Relaxed structures: Ti3VAl2N2

In Ti3VAl2N2, every Al atom was replaced by Si or Cr. Each began in the structure of Ti3VAl2N2, and the atoms and the lattice relaxed within its symmetry.

Ti3VAl2N2 (P-3m1), relaxed in r2SCAN (VASP):
{"group": "P-3m1", "cell": {"a": 2.953, "c": 26.922}, "sites": [["Al", "2d", "1/3", "2/3", 0.1272], ["Al", "2d", "1/3", "2/3", 0.6184], ["N", "1a", 0, 0, 0], ["N", "1b", 0, 0, 0.5], ["N", "2c", 0, 0, 0.2541], ["Ti", "2d", "1/3", "2/3", 0.2982], ["Ti", "2d", "1/3", "2/3", 0.7895], ["Ti", "2d", "1/3", "2/3", 0.9562], ["V", "2d", "1/3", "2/3", 0.4603]]}

Ti3VAl2N2 (P-3m1), relaxed in PBEsol (VASP):
{"group": "P-3m1", "cell": {"a": 2.939, "c": 26.755}, "sites": [["Al", "2d", "1/3", "2/3", 0.1272], ["Al", "2d", "1/3", "2/3", 0.6185], ["N", "1a", 0, 0, 0], ["N", "1b", 0, 0, 0.5], ["N", "2c", 0, 0, 0.2541], ["Ti", "2d", "1/3", "2/3", 0.2978], ["Ti", "2d", "1/3", "2/3", 0.7891], ["Ti", "2d", "1/3", "2/3", 0.9566], ["V", "2d", "1/3", "2/3", 0.4607]]}

Ti3VSi2N2 (P-3m1), relaxed in PBEsol (VASP):
{"group": "P-3m1", "cell": {"a": 2.942, "c": 25.061}, "sites": [["N", "1a", 0, 0, 0], ["N", "1b", 0, 0, 0.5], ["N", "2c", 0, 0, 0.255], ["Si", "2d", "1/3", "2/3", 0.1275], ["Si", "2d", "1/3", "2/3", 0.6175], ["Ti", "2d", "1/3", "2/3", 0.302], ["Ti", "2d", "1/3", "2/3", 0.792], ["Ti", "2d", "1/3", "2/3", 0.9528], ["V", "2d", "1/3", "2/3", 0.458]]}

Ti3VCr2N2 (P-3m1), spin-polarized, unstable to distortion according to a learned potential, relaxed in PBEsol (VASP):
{"group": "P-3m1", "cell": {"a": 2.866, "c": 25.984}, "sites": [["Cr", "2d", "1/3", "2/3", 0.1277], ["Cr", "2d", "1/3", "2/3", 0.6177], ["N", "1a", 0, 0, 0], ["N", "1b", 0, 0, 0.5], ["N", "2c", 0, 0, 0.2553], ["Ti", "2d", "1/3", "2/3", 0.3028], ["Ti", "2d", "1/3", "2/3", 0.7923], ["Ti", "2d", "1/3", "2/3", 0.9526], ["V", "2d", "1/3", "2/3", 0.456]]}

Ti3VSi2N2 (P-3m1), held on the lattice of Ti3VAl2N2, relaxed in r2SCAN (VASP):
{"group": "P-3m1", "cell": {"a": 2.953, "c": 26.923}, "sites": [["N", "1a", 0, 0, 0], ["N", "1b", 0, 0, 0.5], ["N", "2c", 0, 0, 0.255], ["Si", "2d", "1/3", "2/3", 0.1274], ["Si", "2d", "1/3", "2/3", 0.6173], ["Ti", "2d", "1/3", "2/3", 0.3013], ["Ti", "2d", "1/3", "2/3", 0.7915], ["Ti", "2d", "1/3", "2/3", 0.9535], ["V", "2d", "1/3", "2/3", 0.4583]]}

Ti3VSi2N2 (P-3m1), held on the lattice of Ti3VAl2N2, relaxed in PBEsol (VASP):
{"group": "P-3m1", "cell": {"a": 2.939, "c": 26.755}, "sites": [["N", "1a", 0, 0, 0], ["N", "1b", 0, 0, 0.5], ["N", "2c", 0, 0, 0.2549], ["Si", "2d", "1/3", "2/3", 0.1274], ["Si", "2d", "1/3", "2/3", 0.6174], ["Ti", "2d", "1/3", "2/3", 0.3006], ["Ti", "2d", "1/3", "2/3", 0.791], ["Ti", "2d", "1/3", "2/3", 0.9541], ["V", "2d", "1/3", "2/3", 0.4588]]}
